Relaxed structures from a DFT study of interstitial H near the interface of nitrided SiO2 on the polar faces of 4H-SiC

They can include metastable forms and reference structures, such as a clean host or a free molecule. Learned potentials proposed many of the starting structures, and made any amorphous part.

A periodic cell (C83H4N13O62Si122, charge +1), relaxed in r2SCAN:
284
Lattice="11.0972 0 0 -0.4268 11.089 0 -0.4669 -0.38 26.8402" pbc="T T T"
C 7.992 0.703 0.554
C 2.031 2.059 0.722
C 3.293 7.29 0.697
C 0.215 7.949 0.691
C 10.136 2.94 0.804
C 6.346 6.517 0.758
N 5.012 1.378 0.927
C 1.221 5.058 0.867
N 8.381 8.787 0.89
N 5.412 9.566 0.868
N 2.456 10.25 0.942
N 10.55 10.971 0.901
N 7.101 3.608 0.974
N 4.199 4.284 0.974
N 9.257 5.824 1.008
Si 9.737 1.135 1.316
Si 5.034 7.854 1.286
Si 2.001 8.551 1.335
Si 10.052 9.289 1.3
Si 7.11 10.006 1.26
Si 1.583 0.323 1.367
Si 6.686 1.904 1.359
Si 3.765 2.589 1.367
Si 0.77 3.333 1.433
Si 8.782 4.137 1.437
Si 5.848 4.777 1.438
Si 2.951 5.515 1.429
Si 8.055 7.076 1.407
Si 4.146 10.758 1.366
Si -0.152 6.25 1.47
C 9.691 1.133 3.219
C 6.717 1.857 3.248
C 5 7.773 3.202
C 1.999 8.497 3.232
C 10.132 9.239 3.214
C 7.136 10.028 3.189
C 1.585 0.377 3.255
C 3.72 2.591 3.263
C 0.753 3.334 3.298
C 8.838 4.088 3.303
C 5.863 4.828 3.304
C 2.889 5.564 3.297
C -0.112 6.287 3.321
C 7.987 7.056 3.281
C 4.149 10.733 3.253
Si 8.845 10.486 3.849
Si 6.283 0.14 3.881
Si 3.295 0.869 3.894
Si 0.307 1.604 3.889
Si 8.414 2.353 3.893
Si 5.433 3.09 3.902
Si 2.461 3.829 3.916
Si 10.554 4.561 3.925
Si 7.563 5.328 3.924
Si 4.59 6.063 3.907
Si 1.598 6.786 3.91
Si 9.697 7.538 3.907
Si 6.706 8.297 3.862
Si 3.717 9.006 3.866
Si 0.729 9.738 3.876
C 6.284 0.137 5.785
C 3.298 0.872 5.79
C 0.308 1.606 5.782
C 8.42 2.35 5.787
C 5.44 3.092 5.792
C 2.455 3.833 5.801
C 10.556 4.568 5.806
C 7.565 5.323 5.806
C 4.588 6.062 5.796
C 1.595 6.79 5.801
C 9.696 7.536 5.796
C 6.703 8.281 5.773
C 3.719 9.003 5.776
C 0.735 9.735 5.776
C 8.844 10.479 5.758
Si 1.59 0.369 6.398
Si 9.697 1.109 6.394
Si 6.715 1.859 6.415
Si 3.735 2.599 6.411
Si 0.743 3.334 6.408
Si 8.841 4.083 6.407
Si 5.86 4.823 6.42
Si 2.884 5.562 6.415
Si -0.12 6.303 6.41
Si 7.986 7.049 6.417
Si 5.002 7.783 6.416
Si 2.016 8.512 6.42
Si 10.125 9.257 6.41
Si 7.136 9.998 6.405
Si 4.149 10.728 6.412
C 1.593 0.365 8.283
C 9.698 1.104 8.277
C 6.715 1.861 8.31
C 3.741 2.603 8.294
C 0.744 3.336 8.293
C 8.836 4.088 8.283
C 5.856 4.821 8.313
C 2.886 5.562 8.298
C -0.124 6.308 8.291
C 7.989 7.045 8.314
C 5.001 7.777 8.313
C 2.015 8.511 8.323
C 10.128 9.26 8.309
C 7.136 9.994 8.304
C 4.148 10.726 8.314
Si -0.108 -0.105 8.932
Si 7.995 0.628 8.934
Si 5.006 1.366 8.939
Si 2.043 2.079 8.887
Si 10.102 2.837 8.868
Si 7.139 3.592 8.935
Si 4.153 4.326 8.947
Si 1.173 5.094 8.889
Si 9.276 5.804 8.93
Si 6.28 6.546 8.942
Si 0.301 8.022 8.948
Si 8.421 8.772 8.938
Si 5.429 9.495 8.945
Si 3.297 7.279 8.955
Si 2.439 10.235 8.952
C 10.095 2.835 10.723
C -0.1 -0.096 10.844
C 7.997 0.633 10.837
C 5.002 1.366 10.84
C 2.054 2.069 10.754
C 7.146 3.597 10.836
C 1.175 5.104 10.755
C 9.28 5.8 10.838
C 6.283 6.544 10.843
C 8.424 8.778 10.84
C 4.155 4.328 10.862
C 3.289 7.271 10.87
C 0.29 8.018 10.866
C 5.424 9.484 10.853
C 2.433 10.229 10.872
Si 0.741 3.333 11.156
Si 9.718 1.143 11.44
Si 6.709 1.872 11.444
Si 8.873 4.063 11.438
Si 7.997 7.045 11.434
Si 1.6 0.397 11.498
Si 3.714 2.6 11.464
Si 5.873 4.821 11.479
Si 2.854 5.541 11.49
Si -0.11 6.274 11.48
Si 4.996 7.752 11.494
Si 1.995 8.496 11.489
Si 10.129 9.282 11.472
Si 7.13 10 11.457
Si 4.15 10.726 11.463
C 0.745 3.327 12.884
C 9.735 1.169 13.348
C 6.694 1.883 13.319
C 8.005 7.053 13.306
C 3.698 2.612 13.381
C 8.909 4.05 13.367
C 5.912 4.831 13.403
C 2.833 5.505 13.438
C -0.117 6.25 13.444
C 4.979 7.722 13.425
C 1.98 8.488 13.39
C 10.126 9.311 13.396
C 7.124 10.008 13.354
C 4.147 10.712 13.361
C 1.603 0.421 13.501
Si 6.265 0.159 13.948
Si 0.367 1.841 13.909
Si 8.416 2.358 13.932
Si 2.223 3.737 13.899
Si -0.366 4.38 13.902
Si 7.667 5.325 13.929
Si 9.688 7.571 13.924
Si 3.701 8.985 13.936
Si 3.345 0.89 14.012
Si 5.432 3.126 13.995
Si 6.709 8.263 13.975
Si 8.816 10.553 13.954
Si 4.56 5.963 14.062
Si 1.576 6.732 14.082
Si 0.735 9.757 14.057
C 0.742 3.308 15.208
H 6.731 8.251 15.459
O 3.647 0.964 15.643
O 8.402 2.188 15.579
O 7.954 5.448 15.558
O 3.516 8.942 15.57
O 8.577 10.726 15.609
N 6.312 0.403 15.7
O 4.548 5.678 15.709
N 9.53 7.753 15.653
N 5.388 3.101 15.763
N 0.766 9.459 15.843
N 1.624 6.808 15.88
Si 7.93 0.753 16.194
Si 5.067 1.46 16.297
H 0.725 3.283 16.298
Si 2.178 8.432 16.312
Si 8.985 6.315 16.436
Si -0.547 8.704 16.61
Si 5.016 4.492 16.736
O 10.348 5.459 16.77
Si 0.627 6.252 17.206
O 6.136 5.191 17.707
O 8.201 6.889 17.724
O 0.046 7.707 17.742
O 7.933 0.836 17.781
O 3.926 3.925 17.845
O 2.613 8.404 17.847
O 4.915 1.505 17.917
O 9.58 9.509 17.876
H 8.809 8.91 17.996
Si 6.868 6.372 18.516
O 1.175 5.657 18.628
O 0.291 0.436 18.689
Si 3.969 2.562 18.738
O 5.961 7.703 18.697
O 2.473 1.935 18.868
Si 7.572 0.391 19.279
O 5.981 10.35 19.332
Si 9.973 10.421 19.31
Si 2.482 8.814 19.391
O 2.1 10.385 19.415
Si 1.712 0.682 19.498
Si 5.526 8.837 19.775
O 8.514 10.769 19.776
O 7.467 5.829 19.901
O 3.946 8.726 20.048
O 7.426 1.736 20.137
O 10.147 6.216 20.115
Si 0.691 6.35 20.058
O 1.418 7.822 20.112
O 4.543 2.748 20.226
O -0.42 9.765 20.613
Si 8.807 5.526 20.761
O 8.911 3.899 20.873
O 1.31 0.879 21.066
O 6.265 8.461 21.149
Si 7.892 2.725 21.353
O 1.193 5.622 21.409
Si 5.09 2.608 21.742
Si 0.195 10.702 21.844
O 6.503 3.403 21.856
O 5.447 1.078 22.16
O 8.561 6.161 22.211
O 7.609 10.436 22.168
O 8.613 1.854 22.513
Si 6.619 9.215 22.524
O 10.516 0.092 22.772
O 3.957 3.113 22.755
O 1.284 9.966 22.773
Si 8.956 0.352 23.027
Si 1.289 5.773 23.019
O 5.313 9.817 23.248
O 2.341 6.921 23.439
Si 5.289 0.247 23.545
Si 7.729 6.614 23.504
O 7.346 8.172 23.469
O 1.821 4.369 23.58
O 6.398 5.708 23.66
O -0.11 6.13 23.729
O 3.728 0.242 23.875
Si 3.181 3.659 24.057
Si 2.046 10.376 24.162
O 8.622 0.013 24.584
O 4.59 7.319 24.672
O 6.149 0.874 24.782
O 4.207 4.678 24.777
Si 5.298 5.865 24.828
O 8.636 6.527 24.814
Si 2.994 7.525 24.784
O 2.571 9.061 24.906
O 1.502 0.134 25.121
O 2.655 2.526 25.081
Si 10.128 6.05 25.104
O -0.051 2.158 25.209
O 8.275 2.369 25.352
Si 7.604 0.871 25.534
O 9.989 4.467 25.46
Si 1.423 1.653 25.693
Si 9.74 2.912 25.829
O 2.536 6.709 26.116
O -0.283 7.147 26.118
O 6.131 5.875 26.204
H 0.799 4.683 26.617

A periodic cell (C83H4N13O62Si122, charge -1), relaxed in r2SCAN:
284
Lattice="11.0972 0 0 -0.4268 11.089 0 -0.4669 -0.38 26.8402" pbc="T T T"
C 8.006 0.73 0.554
C 2.048 2.079 0.727
C 6.356 6.528 0.744
C 3.305 7.298 0.681
C 0.223 7.961 0.666
C 10.153 2.961 0.81
N 5.027 1.394 0.937
C 1.239 5.072 0.871
N 8.395 8.803 0.887
N 5.428 9.582 0.87
N 2.473 10.267 0.946
N 10.565 10.988 0.904
N 7.117 3.623 0.983
N 4.217 4.299 0.977
N 9.268 5.836 1.005
Si 9.752 1.155 1.319
Si 5.047 7.866 1.278
Si 2.015 8.564 1.323
Si 10.068 9.303 1.299
Si 7.126 10.026 1.261
Si 1.6 0.341 1.372
Si 6.702 1.92 1.371
Si 3.781 2.605 1.376
Si 0.787 3.35 1.442
Si 8.798 4.151 1.446
Si 5.864 4.792 1.444
Si 2.967 5.529 1.433
Si 8.067 7.089 1.401
Si 4.162 10.774 1.373
Si -0.138 6.264 1.462
C 9.71 1.149 3.222
C 5.018 7.785 3.197
C 2.017 8.508 3.224
C 10.152 9.252 3.212
C 7.156 10.044 3.19
C 1.604 0.392 3.258
C 6.736 1.871 3.257
C 3.739 2.605 3.269
C 0.772 3.348 3.305
C 8.857 4.102 3.31
C 5.882 4.842 3.309
C 2.909 5.577 3.3
C -0.095 6.302 3.315
C 8.003 7.069 3.278
C 4.168 10.747 3.257
Si 6.304 0.154 3.891
Si 3.313 0.882 3.904
Si 0.327 1.619 3.9
Si 8.435 2.367 3.906
Si 5.452 3.103 3.915
Si 2.48 3.842 3.928
Si 10.574 4.576 3.936
Si 7.583 5.342 3.935
Si 4.61 6.075 3.915
Si 1.616 6.799 3.914
Si 9.716 7.551 3.912
Si 6.726 8.31 3.866
Si 3.736 9.017 3.868
Si 0.749 9.751 3.881
Si 8.866 10.502 3.857
C 6.309 0.15 5.79
C 3.32 0.883 5.795
C 0.331 1.619 5.789
C 8.445 2.364 5.797
C 5.462 3.104 5.801
C 2.477 3.844 5.808
C 10.58 4.582 5.812
C 7.59 5.335 5.814
C 4.612 6.072 5.801
C 1.617 6.801 5.802
C 9.719 7.548 5.798
C 6.728 8.293 5.775
C 3.742 9.013 5.774
C 0.759 9.748 5.778
C 8.869 10.494 5.763
Si 1.612 0.383 6.415
Si 9.723 1.124 6.415
Si 6.741 1.873 6.434
Si 3.756 2.609 6.429
Si 0.765 3.346 6.429
Si 8.868 4.096 6.43
Si 5.886 4.833 6.439
Si 2.906 5.573 6.428
Si -0.097 6.315 6.428
Si 8.013 7.059 6.434
Si 5.027 7.794 6.426
Si 2.039 8.523 6.43
Si 10.15 9.269 6.423
Si 7.162 10.01 6.418
Si 4.174 10.739 6.421
C 1.617 0.379 8.294
C 9.728 1.12 8.294
C 6.747 1.876 8.32
C 3.763 2.609 8.303
C 0.767 3.347 8.306
C 8.869 4.099 8.301
C 5.889 4.827 8.323
C 2.911 5.569 8.302
C -0.097 6.318 8.303
C 8.021 7.052 8.324
C 5.03 7.786 8.312
C 2.042 8.521 8.322
C 10.155 9.27 8.313
C 7.166 10.005 8.309
C 4.178 10.737 8.311
Si 2.06 2.096 8.923
Si 10.133 2.852 8.914
Si 1.197 5.101 8.919
Si -0.083 -0.097 8.958
Si 8.027 0.641 8.955
Si 5.037 1.377 8.95
Si 7.179 3.605 8.971
Si 4.182 4.334 8.959
Si 9.309 5.811 8.968
Si 6.31 6.555 8.959
Si 3.325 7.286 8.964
Si 0.328 8.031 8.97
Si 8.451 8.78 8.956
Si 5.459 9.503 8.954
Si 2.468 10.246 8.959
C 8.034 0.644 10.848
C 5.042 1.375 10.836
C 2.067 2.087 10.788
C 10.127 2.85 10.768
C 1.203 5.114 10.775
C 6.315 6.549 10.848
C 8.454 8.783 10.845
C 5.458 9.49 10.848
C -0.075 -0.094 10.86
C 7.2 3.612 10.87
C 4.19 4.329 10.853
C 9.319 5.809 10.87
C 3.321 7.273 10.863
C 0.321 8.027 10.871
C 2.469 10.24 10.855
Si 0.759 3.364 11.258
Si 1.628 0.393 11.517
Si 9.753 1.154 11.484
Si 6.75 1.886 11.468
Si 3.748 2.603 11.471
Si 8.934 4.085 11.547
Si 5.903 4.824 11.494
Si 2.888 5.536 11.501
Si -0.073 6.286 11.546
Si 8.032 7.051 11.462
Si 5.024 7.755 11.501
Si 2.031 8.508 11.486
Si 10.156 9.28 11.506
Si 7.163 10.009 11.467
Si 4.185 10.735 11.46
C 0.726 3.397 12.987
C 6.742 1.894 13.336
C 8.028 7.059 13.316
C 7.153 10.02 13.345
C 4.187 10.721 13.34
C 9.774 1.176 13.385
C 3.746 2.598 13.359
C 5.927 4.828 13.392
C 2.876 5.488 13.418
C 5.005 7.725 13.416
C 2.031 8.502 13.359
C 10.14 9.3 13.418
C 1.634 0.391 13.473
C 8.97 4.089 13.508
C -0.067 6.286 13.469
Si 6.297 0.168 13.944
Si 0.437 1.836 13.934
Si 2.272 3.695 13.922
Si 3.736 9.001 13.928
Si 3.365 0.88 13.989
Si 8.466 2.38 13.992
Si 5.461 3.124 13.999
Si 7.662 5.343 13.971
Si 1.642 6.75 14.046
Si 9.705 7.557 14.007
Si 6.733 8.276 13.969
Si 8.846 10.553 13.977
Si 4.581 5.958 14.056
Si 0.757 9.724 14.073
Si -0.259 4.463 14.303
C 0.994 3.071 15.281
H 6.705 8.316 15.438
O 3.65 0.945 15.615
O 8.409 2.166 15.63
O 7.717 5.559 15.588
O 3.545 9.002 15.555
O 8.573 10.714 15.616
N 6.312 0.394 15.691
O 4.562 5.659 15.696
N 9.417 7.776 15.714
N 5.387 3.088 15.77
N 1.817 6.795 15.806
N 0.769 9.353 15.817
O -0.32 5.211 15.961
Si 7.929 0.72 16.213
Si 5.058 1.44 16.284
Si 2.215 8.416 16.279
H 1.107 2.945 16.358
Si 8.537 6.55 16.589
Si 4.967 4.469 16.742
Si -0.572 8.665 16.694
Si 0.677 6.068 16.916
O 7.448 7.364 17.496
H 9.185 5.708 17.587
O 0.016 7.428 17.572
O 7.876 0.784 17.796
O 3.833 3.867 17.797
O 5.978 5.169 17.818
O 2.65 8.398 17.822
O 4.842 1.464 17.898
O 9.947 9.564 17.907
O 1.089 5.491 18.453
Si 6.546 6.51 18.526
Si 3.876 2.514 18.697
O 2.367 1.943 18.846
O -0.012 0.724 18.988
O 5.406 7.56 18.986
O 1.719 10.384 19.135
Si 7.513 0.236 19.257
Si 2.282 8.877 19.3
O 5.825 10.299 19.298
Si 9.912 10.384 19.282
Si 1.532 0.749 19.503
O 8.384 10.5 19.714
O 7.448 6.024 19.777
Si 0.63 6.277 19.849
O 1.272 7.785 19.942
Si 5.222 8.894 19.878
O 10.104 6.136 20.015
O 7.381 1.58 20.146
O 4.454 2.653 20.2
O 3.639 9.024 20.169
Si 8.727 5.519 20.611
O 8.757 3.88 20.666
O -0.474 9.815 20.665
O 1.447 0.835 21.137
Si 7.828 2.682 21.247
O 1.173 5.647 21.28
O 5.973 8.585 21.265
Si 5.038 2.536 21.695
O 6.437 3.353 21.767
Si 0.177 10.721 21.86
O 8.524 6.048 22.126
O 5.411 1.026 22.192
O 7.602 10.454 22.172
O 8.584 1.907 22.466
Si 6.595 9.26 22.569
O 3.941 3.067 22.739
O 10.512 0.19 22.785
O 1.214 9.948 22.839
Si 1.28 5.785 22.887
Si 8.939 0.41 22.993
Si 7.737 6.573 23.414
O 2.338 6.91 23.391
O 7.395 8.138 23.358
O 1.817 4.378 23.463
O 5.423 9.871 23.495
Si 5.284 0.28 23.627
O 6.388 5.702 23.637
O -0.095 6.137 23.666
O 3.719 0.211 23.936
Si 3.155 3.671 23.999
Si 2.017 10.358 24.19
O 8.58 0.09 24.558
O 4.573 7.317 24.647
O 4.183 4.688 24.726
O 8.649 6.495 24.73
O 6.111 1.016 24.834
Si 5.288 5.865 24.8
Si 2.971 7.5 24.753
O 2.528 9.027 24.923
Si 10.151 6.066 25.045
O 2.619 2.567 25.057
O 1.504 0.137 25.169
O -0.055 2.161 25.22
O 8.281 2.436 25.367
Si 7.591 0.944 25.533
O 10.042 4.494 25.46
Si 1.425 1.669 25.696
Si 9.757 2.946 25.835
O 2.542 6.683 26.103
O -0.293 7.169 26.084
O 6.112 5.87 26.187
H 0.819 4.695 26.622

A periodic cell (C83H4N13O62Si122, charge -1), relaxed in r2SCAN:
284
Lattice="11.0972 0 0 -0.4268 11.089 0 -0.4669 -0.38 26.8402" pbc="T T T"
C 7.99 0.7 0.552
C 2.032 2.054 0.715
C 6.345 6.51 0.749
C 3.288 7.285 0.687
C 0.202 7.94 0.658
C 10.136 2.936 0.795
N 5.008 1.375 0.925
C 1.221 5.054 0.859
N 8.375 8.784 0.883
N 5.408 9.566 0.864
N 2.452 10.247 0.939
N 10.547 10.968 0.896
N 7.098 3.604 0.969
N 4.197 4.28 0.974
N 9.25 5.819 0.999
Si 9.732 1.134 1.307
Si 6.685 1.899 1.349
Si 5.031 7.85 1.269
Si 1.994 8.547 1.317
Si 10.048 9.285 1.285
Si 7.106 10.008 1.251
Si 1.58 0.322 1.358
Si 3.761 2.585 1.361
Si 0.769 3.329 1.422
Si 8.781 4.132 1.424
Si 5.846 4.774 1.433
Si 2.948 5.512 1.422
Si -0.157 6.246 1.449
Si 8.05 7.073 1.398
Si 4.142 10.756 1.358
C 1.581 0.378 3.248
C 9.688 1.134 3.212
C 6.712 1.857 3.241
C 4.996 7.772 3.19
C 1.992 8.496 3.219
C 10.129 9.238 3.202
C 7.131 10.028 3.182
C 4.144 10.733 3.246
C 3.716 2.591 3.258
C 0.75 3.334 3.289
C 8.834 4.087 3.293
C 5.859 4.827 3.299
C 2.886 5.564 3.29
C -0.117 6.288 3.305
C 7.983 7.057 3.273
Si 8.841 10.487 3.841
Si 6.279 0.14 3.875
Si 3.29 0.869 3.889
Si 0.303 1.605 3.883
Si 8.41 2.353 3.886
Si 5.429 3.09 3.897
Si 2.457 3.829 3.91
Si 10.55 4.562 3.916
Si 7.56 5.329 3.917
Si 4.587 6.064 3.9
Si 1.593 6.787 3.9
Si 9.693 7.538 3.898
Si 6.702 8.298 3.854
Si 3.712 9.005 3.856
Si 0.724 9.738 3.868
C 8.839 10.483 5.748
C 6.279 0.141 5.777
C 3.293 0.876 5.783
C 0.303 1.61 5.774
C 8.415 2.354 5.779
C 5.435 3.096 5.785
C 2.451 3.837 5.793
C 10.552 4.573 5.795
C 7.561 5.328 5.797
C 4.583 6.067 5.787
C 1.59 6.794 5.79
C 9.692 7.54 5.785
C 6.698 8.286 5.763
C 3.713 9.007 5.765
C 0.73 9.739 5.766
Si 1.584 0.374 6.395
Si 9.693 1.113 6.391
Si 6.71 1.863 6.414
Si 3.731 2.604 6.409
Si 0.739 3.339 6.405
Si 8.837 4.088 6.403
Si 5.855 4.828 6.418
Si 2.879 5.567 6.411
Si -0.125 6.308 6.405
Si 7.982 7.054 6.413
Si 4.997 7.788 6.412
Si 2.01 8.517 6.416
Si 10.12 9.262 6.406
Si 7.131 10.002 6.402
Si 4.144 10.733 6.409
C 1.588 0.373 8.275
C 9.692 1.112 8.269
C 6.709 1.87 8.302
C 3.736 2.611 8.286
C 0.739 3.344 8.283
C 8.831 4.096 8.274
C 5.851 4.829 8.304
C 2.881 5.57 8.288
C -0.13 6.316 8.28
C 7.984 7.053 8.304
C 4.996 7.786 8.303
C 2.009 8.519 8.313
C 10.122 9.268 8.299
C 7.13 10.003 8.295
C 4.143 10.735 8.305
Si -0.113 -0.097 8.933
Si 7.989 0.638 8.935
Si 5.001 1.375 8.941
Si 2.038 2.088 8.889
Si 10.097 2.846 8.866
Si 7.134 3.601 8.936
Si 4.147 4.335 8.947
Si 1.167 5.103 8.888
Si 9.271 5.813 8.93
Si 6.275 6.555 8.942
Si 0.295 8.03 8.948
Si 8.415 8.781 8.937
Si 5.423 9.504 8.945
Si 3.291 7.288 8.953
Si 2.433 10.244 8.953
C 2.05 2.081 10.749
C 10.09 2.846 10.714
C 1.168 5.117 10.746
C -0.105 -0.084 10.836
C 7.99 0.647 10.831
C 4.996 1.379 10.835
C 7.141 3.61 10.828
C 9.274 5.812 10.828
C 6.277 6.557 10.834
C 8.417 8.793 10.828
C 5.416 9.497 10.843
C 4.15 4.341 10.852
C 3.283 7.282 10.856
C 0.282 8.029 10.853
C 2.427 10.242 10.862
Si 0.736 3.347 11.157
Si 9.712 1.156 11.443
Si 8.868 4.074 11.442
Si 7.992 7.061 11.437
Si 1.594 0.408 11.508
Si 6.702 1.889 11.454
Si 3.711 2.616 11.473
Si 5.867 4.835 11.485
Si 2.847 5.553 11.492
Si -0.119 6.287 11.488
Si 4.989 7.763 11.497
Si 1.988 8.508 11.487
Si 10.121 9.294 11.477
Si 7.121 10.012 11.461
Si 4.143 10.74 11.469
C 0.738 3.344 12.88
C 9.729 1.184 13.339
C 6.686 1.905 13.321
C 8.001 7.075 13.294
C 7.11 10.025 13.344
C 3.697 2.634 13.381
C 8.904 4.061 13.356
C 5.906 4.852 13.39
C 2.826 5.52 13.421
C -0.127 6.266 13.432
C 4.97 7.739 13.412
C 1.971 8.5 13.364
C 10.117 9.329 13.379
C 4.139 10.73 13.357
C 1.599 0.433 13.496
Si 0.362 1.855 13.905
Si 8.409 2.371 13.943
Si 2.218 3.756 13.898
Si -0.374 4.4 13.908
Si 7.664 5.348 13.925
Si 3.686 8.998 13.932
Si 6.256 0.182 13.96
Si 3.342 0.912 14.019
Si 5.431 3.161 14.031
Si 9.68 7.599 13.958
Si 6.701 8.277 13.977
Si 8.805 10.565 13.952
Si 4.552 5.977 14.072
Si 1.567 6.747 14.079
Si 0.723 9.756 14.073
C 0.737 3.319 15.201
O 7.956 5.461 15.524
H 6.713 8.267 15.456
O 3.651 1.011 15.637
O 8.403 2.193 15.581
O 3.485 8.954 15.552
O 8.55 10.746 15.584
N 6.298 0.439 15.698
O 4.528 5.691 15.691
N 9.512 7.799 15.655
N 5.404 3.16 15.788
N 1.622 6.807 15.848
N 0.743 9.44 15.811
Si 7.921 0.759 16.214
Si 5.068 1.522 16.312
H 0.72 3.297 16.29
Si 2.133 8.442 16.294
Si 8.947 6.356 16.446
O 10.333 5.47 16.689
Si -0.622 8.794 16.697
Si 5.094 4.608 16.818
Si 0.593 6.267 17.164
O 6.145 5.372 17.725
O 8.187 6.902 17.699
O 0.024 7.697 17.715
O 7.901 0.836 17.793
O 2.582 8.412 17.82
O 9.826 9.761 17.814
O 4.898 1.528 17.926
O 3.97 3.965 17.877
O 1.175 5.657 18.57
O 5.662 7.609 18.739
Si 4.006 2.615 18.774
Si 6.992 6.534 18.775
O 0.179 0.765 18.921
O 2.507 2.022 18.982
O 1.907 10.439 19.245
Si 9.991 10.498 19.238
Si 7.587 0.33 19.295
Si 2.375 8.888 19.336
O 5.986 10.307 19.351
Si 1.669 0.791 19.57
O 7.574 5.229 19.679
H 7.644 7.474 19.809
Si 5.401 8.819 19.768
O 8.533 10.767 19.798
Si 0.688 6.342 20.002
O 3.807 8.934 20.044
O 10.176 6.085 20.116
O 1.362 7.839 20.069
O 7.423 1.682 20.167
O 4.627 2.77 20.253
O -0.386 9.829 20.571
Si 8.825 5.339 20.679
O 9.083 3.748 21.037
O 1.443 0.854 21.195
O 5.953 8.467 21.247
Si 7.96 2.632 21.379
O 1.268 5.641 21.358
Si 5.168 2.584 21.756
Si 0.215 10.667 21.84
O 6.591 3.336 21.927
O 8.461 6.071 22.084
O 5.455 1.035 22.182
O 7.619 10.292 22.178
Si 6.543 9.152 22.547
O 8.602 1.715 22.555
O 10.531 -0.009 22.816
O 4.042 3.098 22.79
O 1.279 9.895 22.8
Si 8.959 0.218 23.023
Si 1.326 5.757 22.96
Si 7.697 6.517 23.402
O 2.365 6.9 23.44
O 7.271 8.058 23.439
O 5.365 9.827 23.426
O 1.858 4.348 23.525
Si 5.291 0.251 23.587
O 6.37 5.613 23.658
O -0.076 6.094 23.69
O 3.722 0.229 23.898
Si 3.203 3.642 24.042
Si 2.048 10.344 24.157
O 8.585 -0.058 24.599
O 8.64 6.444 24.702
O 4.599 7.289 24.712
O 6.124 0.935 24.824
O 4.181 4.666 24.826
Si 5.301 5.828 24.832
Si 3.003 7.506 24.782
O 2.589 9.042 24.927
Si 10.132 6.025 25.041
O 1.514 0.105 25.139
O 2.651 2.519 25.073
O -0.044 2.132 25.207
O 8.294 2.345 25.344
Si 7.6 0.858 25.515
O 10.017 4.451 25.46
Si 1.433 1.632 25.677
Si 9.751 2.896 25.811
O 2.513 6.697 26.116
O -0.324 7.138 26.085
O 6.15 5.844 26.206
H 0.801 4.679 26.61
